Relaxed structures from a DFT study of N on O's site in amorphous In2O3

They can include metastable forms and reference structures, such as a clean host or a free molecule. Learned potentials proposed many of the starting structures, and made any amorphous part.

A periodic cell (In72NO107, charge -1), relaxed in HSE06:
180
Lattice="13.4625 0 0 0 13.4625 0 0 0 13.4625" pbc="T T T"
In 5.449 3.239 0.015
O 4.04 8.347 0.096
In 0.709 2.928 0.176
O 11.709 6.858 0.294
O 7.296 7.093 0.272
O 12.416 9.505 0.304
In 6.897 13.366 0.449
O 3.059 11.171 0.503
O 9.577 4.518 0.639
O 1.079 7.121 0.692
In 12.459 0.098 0.822
O 12.576 4.242 0.768
In 5.33 6.697 0.802
In 4.902 10.311 0.789
In 8.327 10.629 0.845
O 10.914 1.639 0.921
O 5.416 1.287 0.987
O 8.192 1.536 1.089
O 0.282 11.896 1.119
In 10.757 8.381 1.249
O 6.671 4.151 1.42
O 2.447 3.293 1.535
O 2.963 0.288 1.629
In 8.179 5.779 1.601
O 3.422 6.194 1.584
In 12.963 6.096 1.813
O 5.762 12.004 1.778
O 0.04 1.796 1.906
In 2.625 8.176 1.881
O 8.369 12.381 1.902
In 9.711 0.409 2.241
In 12.902 10.139 2.342
In 2.119 11.836 2.279
In 11.729 2.877 2.472
O 9.618 7.131 2.54
O 4.604 9.171 2.59
O 1.502 9.815 2.555
In 7.845 2.877 2.664
O 10.664 9.98 2.691
In 4.759 0.239 2.805
O 6.253 6.448 2.764
O 7.694 9.787 2.76
In 1.929 1.73 2.893
In 2.783 4.772 2.942
O 12.666 7.986 2.881
O 11.498 13.008 2.864
O 0.923 5.68 3.247
O 9.761 2.165 3.433
O 11.867 4.767 3.448
In 6.334 8.342 3.537
O 8.34 4.809 3.562
O 1.291 13.316 3.636
In 7.073 11.643 3.659
O 3.622 11.762 3.777
O 6.398 0.119 3.999
O 6.309 2.882 3.998
O 2.605 7.916 4.102
In 9.568 8.602 4.106
O 3.57 1.266 4.324
In 10.116 5.449 4.348
O 12.866 11.151 4.317
O 1.837 3.349 4.368
In 6.285 4.937 4.365
In 0.554 7.662 4.407
In 10.733 11.495 4.359
In 12.94 0.028 4.511
O 12.415 2.116 4.468
O 4.163 4.979 4.48
In 3.837 9.755 4.575
O 8.818 12.26 4.688
In 0.096 4.408 4.817
O 7.795 8.008 4.985
O 5.86 10.608 5.23
In 2.779 12.958 5.244
O 10.674 7.124 5.321
O 5.042 8.026 5.316
In 6.546 1.522 5.523
In 10.657 1.932 5.637
O 10.283 9.89 5.595
In 3.44 6.592 5.673
O 1.106 6.187 5.802
O 11.28 13.173 5.798
In 3.204 2.974 5.911
O 10.257 4.045 5.972
O 2.41 10.314 6.044
O 13.25 8.673 6.132
O 8.61 1.642 6.212
In 0.304 10.733 6.205
O 0.931 12.776 6.253
O 6.823 4.469 6.39
In 6.723 8.902 6.511
O 4.956 2.246 6.747
O 13.007 4.066 6.709
In 8.604 12.823 6.657
In 11.192 8.504 6.822
O 6.616 13.406 6.982
O 1.861 1.896 7.106
O 3.742 4.846 7.13
O 3.868 12.839 7.056
In 8.57 3.785 7.229
In 5.668 11.553 7.289
O 7.661 10.718 7.424
O 2.908 7.51 7.462
In 11.435 5.032 7.61
In 0.686 7.194 7.632
O 11.536 1.699 7.679
O 4.938 9.702 7.929
In 0.065 2.502 8.018
In 5.463 3.977 8.006
In 2.874 9.62 7.964
O 12.651 11.04 7.988
In 11.732 13.003 7.981
O 9.501 5.491 8.141
O 12.089 6.968 8.132
In 1.994 13.396 8.095
O 6.968 7.76 8.181
O 9.755 12.416 8.264
In 5.095 0.726 8.383
O 10.151 8.801 8.595
O 0.092 0.205 8.847
O 1.131 8.877 8.818
O 1.163 5.582 8.92
In 3.146 5.97 8.941
O 8.984 2.748 8.963
In 9.085 10.516 9.034
O 2.237 11.412 9.113
O 6.032 2.295 9.182
O 12.18 3.936 9.266
O 6.882 4.854 9.343
In 8.181 6.541 9.308
O 5.58 12.308 9.44
O 3.339 0.791 9.567
In 5.776 8.68 9.639
In 10.802 2.485 9.817
In 0.244 10.437 9.796
O 4.081 4.327 9.89
O 0.877 2.475 10.006
In 11.224 7.588 10.018
O 4.228 7.29 10.137
In 7.547 2.757 10.408
O 7.522 9.79 10.408
O 11.326 0.62 10.481
In 3.735 12.137 10.465
In 0.264 4.714 10.551
In 2.857 2.736 10.703
O 10.075 11.211 10.765
In 13.429 0.488 10.884
O 9.442 7.102 10.945
O 6.729 7.174 10.916
O 4.543 10.085 10.913
In 5.642 5.382 11.02
O 12.318 9.075 10.967
O 12.388 6.212 11.274
O 13.188 11.793 11.338
In 6.488 11.288 11.405
O 8.644 1.407 11.636
O 1.843 6.965 11.585
In 3.216 8.538 11.58
In 9.778 13.096 11.59
O 10.597 3.507 11.678
O 1.437 9.629 11.774
O 2.353 12.946 11.823
O 6.788 3.795 11.973
N 1.566 4.054 12.097
In 8.021 8.272 12.122
In 11.432 10.615 12.235
O 4.016 2.219 12.318
O 5.249 12.66 12.35
In 0.061 7.932 12.411
O 8.025 12.221 12.58
O 0.128 1.083 12.799
In 11.165 5.148 12.757
In 1.304 11.405 12.782
O 4.61 5.28 12.858
In 2.459 5.664 13.094
In 3.736 0.367 13.176
In 9.415 2.631 13.171
O 6.666 9.918 13.173
O 10.963 12.441 13.235
O 9.541 9.326 13.252
